Relaxed structures: Pnma P2O5(100) on F-43m BeSe(100)

3 cells of P2O5(100) on 8 of BeSe(100), with [001] along [01-1]; the film is strained by +2.8% and −0.5% in the plane and −0.8% along its normal. The learned potential PET-MAD placed the film on the substrate, for up to three pairs of terminations. DFT then relaxed up to 6 Å on each side of the interface, with the rest of the substrate held and the rest of the film rigid, and the same atoms of each slab alone.

The interface (56 Be, 120 O, 48 P and 56 Se atoms), relaxed in r2SCAN+rVV10:
280
Lattice="0 7.291 0 -14.582 0 0 0 0 50.4" pbc="T T F"
Be -12.747 1.825 6.921
Be -5.456 1.825 6.921
Be -9.101 5.47 6.921
Be -1.81 5.47 6.921
Se -9.114 0.169 6.996
Se -1.823 0.169 6.996
Se -9.112 3.479 6.996
Se -1.821 3.479 6.996
Se -12.759 3.814 6.996
Se -5.468 3.814 6.996
Se -12.758 7.125 6.996
Se -5.467 7.125 6.996
Be -7.29 0 8.332
Be 0.001 0 8.332
Be -10.935 3.646 8.332
Be -7.29 3.641 8.335
Be -3.644 3.646 8.332
Be 0.001 3.641 8.335
Be -10.936 7.287 8.335
Be -3.645 7.287 8.335
Se -14.575 1.82 9.642
Se -10.942 1.821 9.638
Se -7.284 1.82 9.642
Se -3.651 1.821 9.638
Se -10.93 5.465 9.642
Se -7.296 5.467 9.638
Se -3.639 5.465 9.642
Se -0.005 5.467 9.638
Be -12.759 1.823 10.927
Be -9.114 1.823 10.917
Be -5.468 1.823 10.927
Be -1.823 1.823 10.917
Be -12.759 5.469 10.917
Be -9.113 5.468 10.927
Be -5.468 5.469 10.917
Be -1.822 5.468 10.927
Se -12.759 0 12.201
Se -9.114 0 12.201
Se -5.468 0 12.201
Se -1.823 0 12.201
Se -12.759 3.646 12.201
Se -9.114 3.646 12.201
Se -5.468 3.646 12.201
Se -1.823 3.646 12.201
Be -10.937 0 13.49
Be -7.291 0 13.49
Be -3.646 0 13.49
Be 0 0 13.49
Be -10.937 3.646 13.49
Be -7.291 3.646 13.49
Be -3.646 3.646 13.49
Be 0 3.646 13.49
Se -10.937 1.823 14.779
Se -7.291 1.823 14.779
Se -3.646 1.823 14.779
Se 0 1.823 14.779
Se -10.937 5.468 14.779
Se -7.291 5.468 14.779
Se -3.646 5.468 14.779
Se 0 5.468 14.779
Be -12.759 1.823 16.068
Be -9.114 1.823 16.068
Be -5.468 1.823 16.068
Be -1.823 1.823 16.068
Be -12.759 5.468 16.068
Be -9.114 5.468 16.068
Be -5.468 5.468 16.068
Be -1.823 5.468 16.068
Se -12.759 0 17.357
Se -9.114 0 17.357
Se -5.468 0 17.357
Se -1.823 0 17.357
Se -12.759 3.646 17.357
Se -9.114 3.646 17.357
Se -5.468 3.646 17.357
Se -1.823 3.646 17.357
Be -7.274 3.648 18.649
Be -0.017 3.648 18.649
Be -10.936 3.66 18.617
Be -10.936 7.272 18.602
Be -7.278 0 18.651
Be -3.645 0.005 18.695
Be -0.013 0 18.651
Be -3.645 3.635 18.681
Se -7.247 1.829 19.919
Se -0.044 1.829 19.919
Se -10.936 5.481 19.927
Se -7.281 5.465 19.924
Se -0.01 5.465 19.924
Se -10.936 1.765 19.955
Se -3.645 1.835 20.003
Se -3.645 5.453 19.987
Be -12.886 1.84 21.241
Be -8.987 1.84 21.242
Be -12.792 5.465 21.231
Be -9.081 5.465 21.232
Be -5.479 1.829 21.312
Be -1.811 1.83 21.313
Be -5.503 5.45 21.291
Be -1.788 5.451 21.291
Be -10.937 0.216 21.818
Se -12.854 0.018 22.548
Se -9.02 0.018 22.549
Se -12.597 3.626 22.498
Se -9.274 3.626 22.5
Se -5.588 0 22.604
Se -1.703 0.001 22.604
Se -5.459 3.639 22.662
Se -1.829 3.64 22.663
Be -3.646 6.701 23.033
Be -14.46 4.085 23.238
Be -7.41 4.084 23.238
O -3.645 5.6 24.322
O -14.178 5.073 24.589
O -7.69 5.073 24.588
P -13.562 5.717 25.735
P -8.302 5.717 25.735
P -3.642 5.914 25.734
O -12.152 6.433 25.686
O -9.712 6.434 25.687
O -13.65 2.314 25.932
O -8.213 2.315 25.933
O -3.641 2.194 26.1
O -4.883 6.782 26.137
O -2.397 6.779 26.133
O -14.477 6.861 26.301
O -7.386 6.861 26.299
P -10.932 6.625 26.705
O -3.641 4.722 26.754
O -13.369 4.711 26.947
O -8.495 4.711 26.948
O -10.933 0.909 26.985
P -13.451 3.129 27.104
P -8.412 3.129 27.105
P -3.641 3.182 27.147
P -6.065 6.864 27.172
P -1.217 6.864 27.172
O -6.009 1.109 27.48
O -1.275 1.109 27.478
O -12.127 2.895 27.928
O -9.737 2.895 27.928
O -10.933 5.784 27.883
O -4.872 3.18 28.149
O -2.409 3.179 28.148
P -10.932 1.919 28.223
O -14.565 3.074 28.229
O -7.299 3.075 28.229
O -6.029 5.869 28.221
O -1.256 5.87 28.221
P -6.037 2.215 28.586
P -1.244 2.214 28.585
O -13.415 0.384 28.907
O -8.451 0.384 28.907
O -3.642 0.404 28.92
O -10.933 1.416 29.588
O -6.009 1.782 29.975
O -1.271 1.78 29.975
P -13.369 7.217 30.285
P -8.502 7.217 30.285
P -3.644 7.219 30.296
O -13.357 3.484 30.637
O -8.496 3.484 30.637
O -3.635 3.484 30.637
O -14.564 6.273 30.646
O -12.172 6.267 30.649
O -9.704 6.273 30.646
O -7.311 6.267 30.649
O -4.843 6.273 30.646
O -2.45 6.267 30.649
O -13.362 0.995 31.444
O -8.501 0.995 31.444
O -3.641 0.995 31.444
P -10.935 6.193 31.62
P -6.075 6.193 31.62
P -1.214 6.193 31.62
P -13.362 2.547 31.731
P -8.501 2.547 31.731
P -3.64 2.547 31.731
O -10.929 4.642 31.909
O -6.069 4.642 31.909
O -1.208 4.642 31.909
O -12.126 2.623 32.7
O -9.735 2.624 32.707
O -7.265 2.623 32.7
O -4.874 2.624 32.707
O -2.404 2.623 32.7
O -0.013 2.624 32.707
O -10.928 7.128 32.715
O -6.067 7.128 32.715
O -1.207 7.128 32.715
P -10.932 3.571 33.06
P -6.071 3.571 33.06
P -1.21 3.571 33.06
O -13.361 5.318 33.41
O -8.5 5.318 33.41
O -3.64 5.318 33.41
O -10.934 4.039 34.432
O -6.073 4.039 34.432
O -1.213 4.039 34.432
P -13.361 5.789 34.782
P -8.501 5.789 34.782
P -3.64 5.789 34.782
O -13.366 2.228 35.124
O -8.506 2.228 35.124
O -3.645 2.228 35.124
O -14.557 6.737 35.137
O -12.168 6.737 35.141
O -9.697 6.737 35.137
O -7.307 6.737 35.141
O -4.836 6.737 35.137
O -2.446 6.737 35.141
O -13.365 4.716 35.932
O -8.504 4.716 35.932
O -3.644 4.716 35.932
P -10.932 6.81 36.111
P -6.071 6.81 36.111
P -1.211 6.81 36.111
P -13.358 3.164 36.218
P -8.498 3.164 36.218
P -3.637 3.164 36.218
O -10.933 1.072 36.396
O -6.072 1.072 36.396
O -1.212 1.072 36.396
O -12.121 3.094 37.188
O -9.727 3.086 37.195
O -7.26 3.094 37.188
O -4.867 3.086 37.195
O -2.399 3.094 37.188
O -0.006 3.086 37.195
O -10.938 5.872 37.204
O -6.078 5.872 37.204
O -1.217 5.872 37.204
P -10.928 2.14 37.549
P -6.067 2.14 37.549
P -1.207 2.14 37.549
O -13.375 0.388 37.953
O -8.514 0.388 37.953
O -3.653 0.388 37.953
O -10.936 1.67 38.925
O -6.075 1.67 38.925
O -1.214 1.67 38.925
P -13.366 7.198 39.325
P -8.506 7.198 39.325
P -3.645 7.198 39.325
O -13.368 3.448 39.695
O -8.508 3.448 39.695
O -3.647 3.448 39.695
O -14.566 6.251 39.678
O -12.162 6.251 39.662
O -9.705 6.251 39.678
O -7.301 6.251 39.662
O -4.844 6.251 39.678
O -2.441 6.251 39.662
O -13.35 0.956 40.499
O -8.489 0.956 40.499
O -3.628 0.956 40.499
P -10.941 6.124 40.655
P -6.08 6.124 40.655
P -1.219 6.124 40.655
P -13.38 2.509 40.793
P -8.519 2.509 40.793
P -3.659 2.509 40.793
O -10.944 4.55 40.851
O -6.083 4.55 40.851
O -1.222 4.55 40.851
O -12.187 2.623 41.823
O -9.765 2.565 41.76
O -7.327 2.623 41.823
O -4.904 2.565 41.76
O -2.466 2.623 41.823
O -0.043 2.565 41.76
O -10.947 6.971 41.822
O -6.086 6.971 41.822
O -1.225 6.971 41.822
P -10.945 3.565 42.104
P -6.084 3.565 42.104
P -1.223 3.565 42.104
O -10.896 4.158 43.413
O -6.035 4.158 43.413
O -1.175 4.158 43.413

The strained slab of Pnma P2O5(100) alone (120 O and 48 P atoms), relaxed in r2SCAN+rVV10:
168
Lattice="0 7.291 0 -14.582 0 0 0 0 32" pbc="T T F"
O -13.448 5.172 6.51
O -8.585 5.173 6.508
O -3.725 5.174 6.509
P -13.327 5.756 7.816
P -8.465 5.756 7.815
P -3.605 5.757 7.816
O -12.027 6.638 8.047
O -7.167 6.64 8.048
O -2.306 6.64 8.046
O -13.339 2.327 8.102
O -8.476 2.328 8.102
O -3.617 2.328 8.103
O -14.451 6.798 8.223
O -9.59 6.797 8.221
O -4.729 6.798 8.223
O -13.33 4.759 9.062
O -8.469 4.761 9.062
O -3.609 4.76 9.062
P -10.881 6.805 9.123
P -6.021 6.806 9.124
P -1.161 6.806 9.124
P -13.351 3.186 9.261
P -8.489 3.188 9.261
P -3.63 3.187 9.261
O -10.968 1.065 9.418
O -6.107 1.067 9.422
O -1.248 1.066 9.42
O -9.735 3.065 10.225
O -4.874 3.065 10.226
O -0.014 3.063 10.226
O -10.918 5.865 10.22
O -6.056 5.867 10.223
O -1.196 5.866 10.222
O -12.141 3.057 10.268
O -7.28 3.059 10.268
O -2.42 3.058 10.268
P -10.931 2.115 10.592
P -6.071 2.116 10.594
P -1.211 2.115 10.593
O -13.361 0.359 10.988
O -8.499 0.359 10.988
O -3.639 0.359 10.988
O -10.913 1.631 11.965
O -6.052 1.631 11.967
O -1.192 1.629 11.965
P -13.365 7.18 12.366
P -8.504 7.18 12.366
P -3.643 7.18 12.367
O -13.355 3.446 12.716
O -8.495 3.446 12.716
O -3.634 3.446 12.716
O -14.563 6.234 12.724
O -12.17 6.229 12.727
O -9.702 6.234 12.724
O -7.309 6.229 12.727
O -4.842 6.234 12.724
O -2.449 6.229 12.727
O -13.36 0.956 13.522
O -8.5 0.956 13.522
O -3.639 0.956 13.522
P -10.934 6.155 13.698
P -6.073 6.155 13.698
P -1.212 6.155 13.698
P -13.36 2.509 13.809
P -8.5 2.509 13.809
P -3.639 2.509 13.809
O -10.928 4.603 13.987
O -6.067 4.603 13.987
O -1.207 4.603 13.987
O -12.124 2.585 14.778
O -9.733 2.585 14.785
O -7.264 2.585 14.778
O -4.872 2.585 14.785
O -2.403 2.585 14.778
O -0.012 2.585 14.785
O -10.926 7.089 14.793
O -6.066 7.089 14.793
O -1.205 7.089 14.793
P -10.93 3.532 15.138
P -6.07 3.532 15.138
P -1.209 3.532 15.138
O -13.36 5.28 15.488
O -8.499 5.28 15.488
O -3.638 5.28 15.488
O -10.932 4 16.51
O -6.072 4 16.51
O -1.211 4 16.51
P -13.36 5.75 16.86
P -8.499 5.75 16.86
P -3.639 5.75 16.86
O -13.365 2.19 17.202
O -8.504 2.19 17.202
O -3.644 2.19 17.202
O -14.556 6.698 17.215
O -12.166 6.698 17.219
O -9.695 6.698 17.215
O -7.305 6.698 17.219
O -4.835 6.698 17.215
O -2.445 6.698 17.219
O -13.363 4.678 18.01
O -8.503 4.678 18.01
O -3.642 4.678 18.01
P -10.931 6.771 18.189
P -6.07 6.771 18.189
P -1.209 6.771 18.189
P -13.357 3.125 18.296
P -8.496 3.125 18.296
P -3.636 3.125 18.296
O -10.931 1.033 18.474
O -6.071 1.033 18.474
O -1.21 1.033 18.474
O -9.726 3.047 19.273
O -4.865 3.047 19.273
O -0.005 3.047 19.273
O -12.119 3.055 19.266
O -7.258 3.055 19.266
O -2.398 3.055 19.266
O -10.937 5.834 19.283
O -6.076 5.834 19.283
O -1.216 5.834 19.283
P -10.926 2.102 19.627
P -6.066 2.102 19.627
P -1.205 2.102 19.627
O -13.373 0.349 20.031
O -8.513 0.349 20.031
O -3.652 0.349 20.031
O -10.934 1.631 21.004
O -6.073 1.631 21.004
O -1.213 1.631 21.004
P -13.365 7.159 21.404
P -8.504 7.159 21.404
P -3.644 7.159 21.404
O -12.16 6.213 21.74
O -7.3 6.213 21.74
O -2.439 6.213 21.74
O -13.367 3.41 21.773
O -8.506 3.41 21.773
O -3.645 3.41 21.773
O -14.564 6.212 21.757
O -9.704 6.212 21.757
O -4.843 6.212 21.757
O -13.348 0.917 22.577
O -8.488 0.917 22.577
O -3.627 0.917 22.577
P -10.939 6.085 22.733
P -6.078 6.085 22.733
P -1.218 6.085 22.733
P -13.379 2.47 22.871
P -8.518 2.47 22.871
P -3.657 2.47 22.871
O -10.942 4.511 22.929
O -6.082 4.511 22.929
O -1.221 4.511 22.929
O -9.763 2.526 23.838
O -4.902 2.526 23.838
O -0.042 2.526 23.838
O -12.186 2.584 23.901
O -7.325 2.584 23.901
O -2.465 2.584 23.901
O -10.945 6.933 23.9
O -6.085 6.933 23.9
O -1.224 6.933 23.9
P -10.943 3.526 24.183
P -6.083 3.526 24.183
P -1.222 3.526 24.183
O -10.895 4.119 25.491
O -6.034 4.119 25.491
O -1.173 4.119 25.491

The interface (56 Be, 120 O, 48 P and 56 Se atoms), relaxed in r2SCAN+rVV10:
280
Lattice="0 7.291 0 -14.582 0 0 0 0 53.76" pbc="T T F"
Se -12.763 -0.001 7.05
Se -5.472 -0.001 7.05
Se -9.117 3.645 7.05
Se -1.826 3.645 7.05
Be -10.468 3.644 8.598
Be -7.77 3.645 8.6
Be -3.177 3.644 8.598
Be -0.479 3.645 8.6
Be -14.114 7.29 8.598
Be -11.416 7.29 8.6
Be -6.823 7.29 8.598
Be -4.125 7.29 8.6
Se -10.94 1.822 9.756
Se -7.29 1.821 9.755
Se -3.649 1.822 9.756
Se 0 1.821 9.755
Se -10.936 5.466 9.755
Se -7.295 5.468 9.756
Se -3.645 5.466 9.755
Se -0.004 5.468 9.756
Be -12.761 1.847 11.056
Be -9.115 1.795 11.051
Be -5.47 1.847 11.056
Be -1.824 1.795 11.051
Be -12.761 5.441 11.051
Be -5.47 5.441 11.051
Be -9.116 5.493 11.056
Be -1.825 5.493 11.056
Se -9.113 0 12.345
Se -1.822 0 12.345
Se -12.759 3.645 12.345
Se -9.113 3.642 12.323
Se -5.468 3.645 12.345
Se -1.822 3.642 12.323
Se -12.759 7.287 12.323
Se -5.468 7.287 12.323
Be -10.937 0 13.613
Be -7.291 0 13.613
Be -3.646 0 13.613
Be 0 0 13.613
Be -10.937 3.646 13.613
Be -7.291 3.646 13.613
Be -3.646 3.646 13.613
Be 0 3.646 13.613
Se -10.937 1.823 14.902
Se -7.291 1.823 14.902
Se -3.646 1.823 14.902
Se 0 1.823 14.902
Se -10.937 5.468 14.902
Se -7.291 5.468 14.902
Se -3.646 5.468 14.902
Se 0 5.468 14.902
Be -12.759 1.823 16.191
Be -9.114 1.823 16.191
Be -5.468 1.823 16.191
Be -1.823 1.823 16.191
Be -12.759 5.468 16.191
Be -9.114 5.468 16.191
Be -5.468 5.468 16.191
Be -1.823 5.468 16.191
Se -12.759 0 17.48
Se -9.114 0 17.48
Se -5.468 0 17.48
Se -1.823 0 17.48
Se -12.759 3.646 17.48
Se -9.114 3.646 17.48
Se -5.468 3.646 17.48
Se -1.823 3.646 17.48
Be -10.937 0 18.769
Be -7.291 0 18.769
Be -3.646 0 18.769
Be 0 0 18.769
Be -10.937 3.646 18.769
Be -7.291 3.646 18.769
Be -3.646 3.646 18.769
Be 0 3.646 18.769
Se -10.934 1.827 20.045
Se -3.648 1.824 20.048
Se -7.289 5.468 20.049
Se -0.002 5.464 20.045
Se -7.289 1.827 20.069
Se -0.003 1.826 20.064
Se -10.934 5.465 20.064
Se -3.648 5.465 20.067
Be -12.734 1.833 21.332
Be -9.138 1.835 21.342
Be -5.441 1.827 21.349
Be -1.85 1.824 21.34
Be -12.783 5.458 21.333
Be -9.087 5.469 21.342
Be -5.493 5.466 21.347
Be -1.799 5.456 21.34
Se -12.759 0 22.611
Se -9.113 0.009 22.637
Se -1.825 7.283 22.631
Se -5.467 0 22.653
Se -12.76 3.645 22.658
Se -5.467 3.648 22.667
Se -1.822 3.638 22.662
Se -9.115 3.654 22.664
Be -14.574 0.434 23.791
Be -7.297 0.464 23.825
Be -14.58 3.149 23.838
Be -7.292 3.175 23.844
Be -10.941 4.13 23.84
Be -3.641 4.112 23.847
Be -3.636 6.839 23.825
Be -10.947 6.866 23.795
Se -14.572 1.761 25.346
Se -10.962 5.527 25.345
Se -7.296 1.807 25.371
Se -3.622 5.49 25.371
O -5.465 3.661 27.717
O -0.643 3.731 27.699
O -10.267 3.571 27.767
P -10.202 4.224 29.046
P -5.36 4.257 29.021
P -0.512 4.282 29.019
O -10.216 0.836 29.333
O -5.364 0.832 29.317
O -0.513 0.829 29.287
O -4.069 5.148 29.261
O -13.795 5.16 29.254
O -8.936 5.151 29.279
O -11.362 5.253 29.381
O -6.497 5.292 29.408
O -1.633 5.314 29.446
O -0.499 3.261 30.246
O -10.212 3.266 30.322
O -5.366 3.267 30.272
P -12.632 5.301 30.315
P -7.77 5.308 30.336
P -2.927 5.315 30.342
P -0.52 1.687 30.447
P -10.232 1.688 30.497
P -5.379 1.694 30.474
O -12.689 6.854 30.611
O -7.844 6.859 30.636
O -3.012 6.865 30.638
O -13.885 1.554 31.445
O -6.62 1.569 31.443
O -1.759 1.569 31.419
O -12.666 4.367 31.418
O -7.789 4.368 31.433
O -2.957 4.37 31.437
O -11.483 1.562 31.452
O -9.022 1.554 31.501
O -4.163 1.579 31.476
P -12.682 0.608 31.79
P -7.81 0.613 31.812
P -2.958 0.63 31.802
O -10.246 6.177 32.191
O -5.385 6.179 32.191
O -0.53 6.176 32.189
O -12.681 0.126 33.163
O -7.789 0.13 33.186
O -2.936 0.159 33.179
P -10.251 5.709 33.569
P -5.39 5.709 33.569
P -0.529 5.71 33.568
O -10.241 1.976 33.917
O -5.381 1.976 33.917
O -0.52 1.976 33.917
O -13.917 4.759 33.928
O -11.449 4.764 33.926
O -9.056 4.759 33.928
O -6.588 4.764 33.926
O -4.196 4.759 33.928
O -1.728 4.764 33.926
O -10.246 6.777 34.724
O -5.386 6.777 34.724
O -0.525 6.777 34.724
P -12.681 4.685 34.9
P -7.82 4.685 34.9
P -2.959 4.685 34.9
P -10.246 1.039 35.011
P -5.386 1.039 35.011
P -0.525 1.039 35.011
O -12.675 3.133 35.188
O -7.814 3.133 35.188
O -2.953 3.133 35.188
O -13.871 1.115 35.98
O -11.48 1.115 35.987
O -9.01 1.115 35.98
O -6.619 1.115 35.987
O -4.15 1.115 35.98
O -1.759 1.115 35.987
O -12.673 5.62 35.995
O -7.813 5.62 35.995
O -2.952 5.62 35.995
P -12.677 2.062 36.34
P -7.817 2.062 36.34
P -2.956 2.062 36.34
O -10.246 3.81 36.69
O -5.385 3.81 36.69
O -0.524 3.81 36.69
O -12.679 2.53 37.712
O -7.819 2.53 37.712
O -2.958 2.53 37.712
P -10.246 4.28 38.062
P -5.386 4.28 38.062
P -0.525 4.28 38.062
O -10.251 0.72 38.404
O -5.391 0.72 38.404
O -0.53 0.72 38.404
O -13.913 5.228 38.42
O -11.442 5.228 38.417
O -9.052 5.228 38.42
O -6.581 5.228 38.417
O -4.192 5.228 38.42
O -1.721 5.228 38.417
O -10.25 3.208 39.212
O -5.389 3.208 39.212
O -0.528 3.208 39.212
P -12.678 5.301 39.391
P -7.817 5.301 39.391
P -2.956 5.301 39.391
P -10.243 1.656 39.498
P -5.383 1.656 39.498
P -0.522 1.656 39.498
O -12.678 6.854 39.675
O -7.818 6.854 39.675
O -2.957 6.854 39.675
O -13.866 1.585 40.468
O -11.473 1.577 40.475
O -9.005 1.585 40.468
O -6.612 1.577 40.475
O -4.145 1.585 40.468
O -1.751 1.577 40.475
O -12.684 4.364 40.484
O -7.823 4.364 40.484
O -2.963 4.364 40.484
P -12.673 0.632 40.828
P -7.813 0.632 40.828
P -2.952 0.632 40.828
O -10.26 6.17 41.233
O -5.399 6.17 41.233
O -0.538 6.17 41.233
O -12.681 0.161 42.205
O -7.82 0.161 42.205
O -2.96 0.161 42.205
P -10.251 5.689 42.605
P -5.391 5.689 42.605
P -0.53 5.689 42.605
O -13.907 4.743 42.941
O -9.047 4.743 42.941
O -4.186 4.743 42.941
O -10.253 1.94 42.975
O -5.392 1.94 42.975
O -0.532 1.94 42.975
O -11.45 4.742 42.958
O -6.59 4.742 42.958
O -1.729 4.742 42.958
O -10.235 6.738 43.778
O -5.374 6.738 43.778
O -0.513 6.738 43.778
P -12.686 4.615 43.935
P -7.825 4.615 43.935
P -2.965 4.615 43.935
P -10.265 1 44.073
P -5.404 1 44.073
P -0.544 1 44.073
O -12.689 3.041 44.131
O -7.828 3.041 44.131
O -2.968 3.041 44.131
O -11.51 1.056 45.04
O -6.649 1.056 45.04
O -1.789 1.056 45.04
O -13.933 1.114 45.102
O -9.072 1.114 45.102
O -4.211 1.114 45.102
O -12.692 5.463 45.102
O -7.831 5.463 45.102
O -2.971 5.463 45.102
P -12.69 2.056 45.384
P -7.83 2.056 45.384
P -2.969 2.056 45.384
O -12.642 2.649 46.693
O -7.781 2.649 46.693
O -2.92 2.649 46.693
